Relaxed point defects in Al3FeNbSc (Cm)

Each is one defect in a periodic cell, named by the atoms that it adds and removes. Nearby atoms may have rearranged, and its site needn't be the most stable one. Unless it was free, the lattice is the bulk crystal's, which may come from another functional.

One Sc vacancy (Al48Fe16Nb16Sc15, net moment 0.9 μB), relaxed in r2SCAN:
95
Lattice="2.8473 0 16.8023 -5.9848 5.1661 16.8548 -11.9697 0 33.7095" pbc="T T T"
Al -2.235 1.329 6.321
Nb -0.023 0 7.872
Al -2.905 0 8.484
Fe -1.533 0 10.574
Fe -0.168 0 12.574
Sc -2.992 0 13.159
Al 1.371 0 14.698
Al -5.212 1.311 14.749
Al -0.798 1.271 14.725
Al -3.043 2.581 14.745
Al -5.214 3.852 14.738
Nb -3.013 0 16.387
Al -5.886 0 16.922
Nb -0.105 0 17.301
Nb -4.537 2.586 17.323
Al -2.36 1.263 18.948
Fe -4.525 0 19.033
Sc -0.016 0 20.48
Sc -4.594 2.652 20.501
Fe -3.159 0 21.01
Sc -5.988 0 21.583
Sc -1.576 2.587 21.554
Al -1.62 0 23.119
Al -3.795 1.273 23.133
Al -3.794 3.892 23.135
Al -8.221 1.305 23.195
Al -6.049 2.552 23.181
Al -8.22 3.837 23.176
Nb -6.012 0 24.807
Nb -1.598 2.581 24.774
Al -4.465 2.579 25.314
Al -8.884 0 25.362
Nb -3.111 0 25.703
Nb -7.529 2.587 25.733
Al -5.362 1.266 27.344
Al -0.945 1.318 27.318
Al -5.365 3.905 27.325
Fe -3.107 2.586 27.421
Fe -7.522 0 27.453
Sc -3.119 0 28.855
Sc -7.536 2.586 28.883
Fe -6.148 0 29.433
Fe -1.729 2.581 29.407
Sc -8.975 0 30.016
Sc -4.561 2.582 29.984
Al -4.612 0 31.567
Al -11.199 1.314 31.593
Al -6.782 1.271 31.579
Al -9.028 2.585 31.6
Al -11.196 3.855 31.603
Al -6.783 3.895 31.579
Nb -9.001 0 33.234
Nb -4.58 2.579 33.191
Al -11.889 0 33.751
Al -7.457 2.588 33.759
Nb -6.097 0 34.145
Nb -10.522 2.58 34.178
Al -3.923 1.323 35.743
Al -3.929 3.847 35.722
Fe -10.507 0 35.829
Al -8.351 1.268 35.784
Al -8.345 3.903 35.803
Fe -6.086 2.592 35.851
Sc -6.111 0 37.299
Sc -10.579 2.514 37.356
Fe -4.747 2.519 37.838
Fe -9.089 0 37.869
Sc -7.561 2.579 38.408
Al -7.616 0 40.022
Al -9.778 1.274 39.99
Al -12.034 2.614 40.035
Al -14.205 3.861 40.05
Al -9.779 3.893 39.988
Nb -7.583 2.585 41.628
Al -10.449 2.587 42.168
Nb -9.115 0 42.556
Nb -13.513 2.579 42.588
Al -11.349 1.261 44.18
Al -6.932 1.32 44.178
Al -6.93 3.848 44.172
Al -11.347 3.901 44.199
Fe -9.092 2.58 44.275
Sc -9.113 0 45.704
Sc -13.52 2.58 45.738
Fe -7.714 2.585 46.262
Sc -10.546 2.584 46.839
Al -12.767 3.895 48.434
Nb -10.565 2.587 50.045
Al -13.442 2.578 50.613
Al -9.914 1.319 52.577
Al -9.908 3.843 52.598
Al -14.336 3.898 52.638
Fe -12.071 2.574 52.706
Fe -10.732 2.647 54.693
Al -12.916 3.846 61.033

One Nb vacancy (Al48Fe16Nb15Sc16, net moment 1 μB), relaxed in r2SCAN:
95
Lattice="2.8473 0 16.8023 -5.9848 5.1661 16.8548 -11.9697 0 33.7095" pbc="T T T"
Sc 0.003 0 4.764
Al -2.902 0 8.489
Fe -1.538 0 10.599
Fe -0.162 0 12.583
Sc -2.99 0 13.155
Al 1.369 0 14.714
Al -5.214 1.313 14.747
Al -0.8 1.271 14.721
Al -3.048 2.584 14.738
Al -5.217 3.854 14.749
Nb -3.019 0 16.373
Al -5.89 0 16.923
Nb -0.119 0 17.289
Nb -4.538 2.584 17.315
Al -2.37 1.264 18.92
Fe -4.529 0 19.024
Sc -0.122 0 20.454
Sc -4.554 2.592 20.478
Fe -3.153 0 21.004
Sc -1.572 2.578 21.543
Sc -5.979 0 21.573
Al -1.623 0 23.138
Al -3.784 1.261 23.138
Al 0.58 1.345 23.12
Al -8.21 1.301 23.17
Al -6.036 2.526 23.167
Al -3.741 3.864 23.15
Nb -6.003 0 24.794
Nb -1.585 2.588 24.765
Al -8.901 0 25.343
Al -4.447 2.531 25.314
Nb -3.108 0 25.702
Nb -7.549 2.565 25.754
Al -5.353 1.264 27.35
Al -0.944 1.317 27.316
Fe -7.511 0 27.42
Fe -3.103 2.591 27.412
Al -5.361 3.895 27.352
Sc -3.11 0 28.856
Sc -7.542 2.577 28.885
Fe -6.158 0 29.431
Fe -1.738 2.592 29.403
Sc -8.984 0 30.014
Sc -4.56 2.58 29.991
Al -4.616 0 31.566
Al -11.202 1.312 31.603
Al -6.786 1.271 31.577
Al -9.032 2.582 31.593
Al -11.199 3.853 31.602
Al -6.785 3.895 31.576
Nb -9.004 0 33.225
Nb -4.586 2.584 33.201
Al -11.876 0 33.779
Al -7.46 2.584 33.752
Nb -6.108 0 34.147
Nb -10.523 2.582 34.17
Al -3.935 1.321 35.749
Al -8.362 1.264 35.775
Al -8.354 3.902 35.775
Al -3.939 3.85 35.753
Fe -10.521 0 35.888
Fe -6.097 2.582 35.857
Sc -6.116 0 37.285
Sc -10.539 2.574 37.333
Fe -4.712 2.591 37.845
Fe -9.169 0 37.879
Sc -7.557 2.588 38.398
Al -7.597 0 39.982
Al -9.726 1.303 40.005
Al -12.02 2.64 40.021
Al -5.405 3.821 39.975
Al -14.195 3.865 40.025
Al -9.769 3.905 39.993
Nb -7.57 2.578 41.62
Al -10.432 2.635 42.169
Nb -9.038 0 42.578
Nb -13.534 2.601 42.608
Al -11.345 1.271 44.207
Al -6.927 1.315 44.166
Al -6.929 3.849 44.17
Al -11.338 3.903 44.205
Fe -9.088 2.575 44.267
Sc -9.115 0 45.701
Sc -13.527 2.589 45.74
Fe -7.723 2.574 46.258
Sc -10.545 2.586 46.846
Al -12.771 3.895 48.432
Nb -10.571 2.583 50.056
Al -13.445 2.582 50.607
Al -9.924 1.316 52.608
Al -9.919 3.845 52.604
Al -14.346 3.902 52.63
Fe -12.082 2.584 52.712
Fe -10.696 2.575 54.699
Al -12.911 3.851 61.021

One Fe vacancy (Al48Fe15Nb16Sc16, net moment 1.7 μB), relaxed in r2SCAN:
95
Lattice="2.8473 0 16.8023 -5.9848 5.1661 16.8548 -11.9697 0 33.7095" pbc="T T T"
Sc -0.092 0.01 4.713
Al -2.228 1.301 6.337
Nb -0.092 0.029 7.98
Al -5.224 1.309 14.745
Al -0.805 1.267 14.704
Al -3.055 2.58 14.735
Al -5.227 3.849 14.737
Nb -4.55 2.594 17.308
Al -2.378 1.248 18.906
Sc -4.582 2.513 20.413
Fe -3.164 0.006 21.007
Sc -1.523 2.519 21.537
Sc -5.99 0.003 21.605
Al -3.767 1.346 23.134
Al -8.224 1.297 23.185
Al -5.986 2.655 23.154
Al -8.215 3.836 23.194
Nb -6.013 0.001 24.791
Nb -1.531 2.535 24.804
Al -4.39 2.744 25.215
Al -8.869 0.003 25.365
Al -8.907 5.159 25.356
Nb -3.111 0.018 25.707
Nb -7.534 2.593 25.735
Al -5.342 1.291 27.268
Al -0.94 1.318 27.34
Al -5.357 3.91 27.337
Fe -3.097 2.598 27.397
Fe -7.511 0.018 27.455
Fe -7.521 5.165 27.452
Sc -3.128 0.009 28.855
Sc -7.527 2.582 28.879
Fe -6.145 0.016 29.428
Fe -1.742 2.584 29.407
Fe -6.16 5.162 29.434
Sc -8.977 0.003 30.015
Sc -4.569 2.579 29.974
Sc -8.988 5.16 30.014
Al -4.625 5.163 31.542
Al -4.62 0 31.564
Al -11.209 1.312 31.597
Al -6.786 1.271 31.574
Al -9.038 2.58 31.593
Al -11.207 3.852 31.601
Al -6.79 3.892 31.566
Nb -4.597 2.578 33.19
Nb -9.012 5.156 33.221
Al -7.455 2.596 33.741
Al -11.885 5.158 33.777
Nb -6.115 5.157 34.13
Nb -10.532 2.559 34.17
Al -8.348 1.269 35.732
Al -3.97 1.305 35.742
Al -3.954 3.834 35.737
Al -8.373 3.889 35.781
Fe -6.121 2.573 35.868
Fe -10.526 5.16 35.879
Sc -10.56 2.601 37.32
Sc -6.127 5.143 37.276
Fe -4.735 2.585 37.842
Sc -7.546 2.577 38.436
Al -12.025 2.574 40.025
Al -14.203 3.847 40.037
Al -9.782 3.875 40.003
Al -7.621 5.153 40
Al -9.885 1.09 40.161
Nb -7.592 2.567 41.635
Al -10.466 2.613 42.194
Nb -9.081 0.045 42.647
Nb -13.513 2.575 42.604
Al -11.35 1.276 44.22
Al -6.918 1.324 44.186
Al -6.94 3.846 44.179
Al -11.347 3.923 44.207
Fe -9.092 2.577 44.287
Sc -9.105 0.003 45.724
Sc -13.521 2.587 45.75
Fe -7.721 2.584 46.267
Sc -10.547 2.589 46.839
Al -12.772 3.894 48.427
Nb -10.578 2.578 50.049
Nb -15.013 5.163 50.089
Al -13.431 2.55 50.583
Al -17.919 5.159 50.606
Nb -12.097 5.159 50.998
Al -9.929 1.31 52.596
Al -9.939 3.839 52.607
Al -14.33 3.871 52.554
Fe -16.517 5.138 52.621
Fe -12.101 2.576 52.716
Sc -12.097 5.152 54.157
Fe -10.711 2.559 54.696
Al -15.137 5.122 54.752
Al -13.728 4.946 57.013
Al -12.897 3.85 61.047

One Al vacancy (Al47Fe16Nb16Sc16, net moment 0.8 μB), relaxed in r2SCAN:
95
Lattice="2.8473 0 16.8023 -5.9848 5.1661 16.8548 -11.9697 0 33.7095" pbc="T T T"
Sc 0.062 0 4.766
Al -2.206 1.315 6.329
Nb -0.011 0 7.95
Al -2.887 0 8.501
Fe -1.533 0 10.598
Fe -0.168 0 12.582
Sc -2.996 0 13.158
Al 1.367 0 14.707
Al -5.219 1.313 14.748
Al -0.801 1.271 14.717
Al -3.05 2.583 14.737
Al -5.218 3.853 14.745
Nb -3.017 0 16.369
Al -5.892 0 16.924
Nb -0.114 0 17.285
Nb -4.535 2.587 17.314
Al -2.362 1.261 18.911
Fe -4.524 0 19.023
Sc -0.096 0 20.429
Sc -4.525 2.582 20.479
Fe -3.151 0 21.005
Sc -1.553 2.518 21.525
Sc -6.003 0 21.603
Al -1.614 0 23.144
Al -3.786 1.276 23.151
Al -6.026 2.584 23.172
Al -8.191 3.851 23.183
Al -3.525 3.922 23.191
Nb -6.038 0 24.807
Nb -1.592 2.507 24.804
Al -4.464 2.601 25.308
Nb -3.103 0 25.716
Nb -7.54 2.569 25.735
Al -5.358 1.265 27.337
Al -0.943 1.316 27.336
Al -5.367 3.901 27.346
Fe -7.526 0 27.365
Fe -3.107 2.583 27.424
Sc -3.125 0 28.865
Sc -7.536 2.578 28.881
Fe -6.176 0 29.412
Fe -1.737 2.584 29.409
Sc -8.982 0 30.008
Sc -4.567 2.582 29.985
Al -4.621 0 31.564
Al -11.203 1.313 31.599
Al -6.79 1.27 31.567
Al -9.034 2.583 31.591
Al -11.204 3.853 31.603
Al -6.786 3.895 31.572
Nb -9.005 0 33.221
Nb -4.586 2.582 33.199
Al -7.457 2.585 33.742
Al -11.888 0 33.767
Nb -6.101 0 34.135
Nb -10.52 2.579 34.169
Fe -10.508 0 35.846
Al -8.346 1.268 35.761
Al -3.931 1.318 35.755
Fe -6.089 2.591 35.837
Al -3.92 3.845 35.755
Al -8.347 3.905 35.766
Sc -6.125 0 37.27
Sc -10.51 2.584 37.334
Fe -9.178 0 37.829
Fe -4.735 2.577 37.835
Sc -7.538 2.648 38.379
Al -9.51 1.244 40.046
Al -5.457 1.305 39.97
Al -12.011 2.582 40.027
Al -9.771 3.89 40.005
Nb -7.577 2.659 41.658
Al -6.241 0 42.05
Al -10.449 2.565 42.162
Nb -9.139 0 42.633
Nb -13.524 2.597 42.59
Al -11.352 1.265 44.201
Al -6.932 1.319 44.164
Al -11.343 3.901 44.192
Al -6.928 3.85 44.191
Fe -9.092 2.583 44.279
Sc -9.106 0 45.721
Sc -13.521 2.588 45.735
Fe -7.722 2.582 46.264
Sc -10.552 2.584 46.84
Al -12.775 3.896 48.422
Nb -10.571 2.584 50.054
Al -13.442 2.581 50.597
Al -9.905 1.321 52.61
Al -9.916 3.848 52.61
Al -14.331 3.899 52.615
Fe -12.074 2.575 52.692
Fe -10.72 2.589 54.69
Al -11.441 3.861 56.825
Al -12.916 3.847 61.019
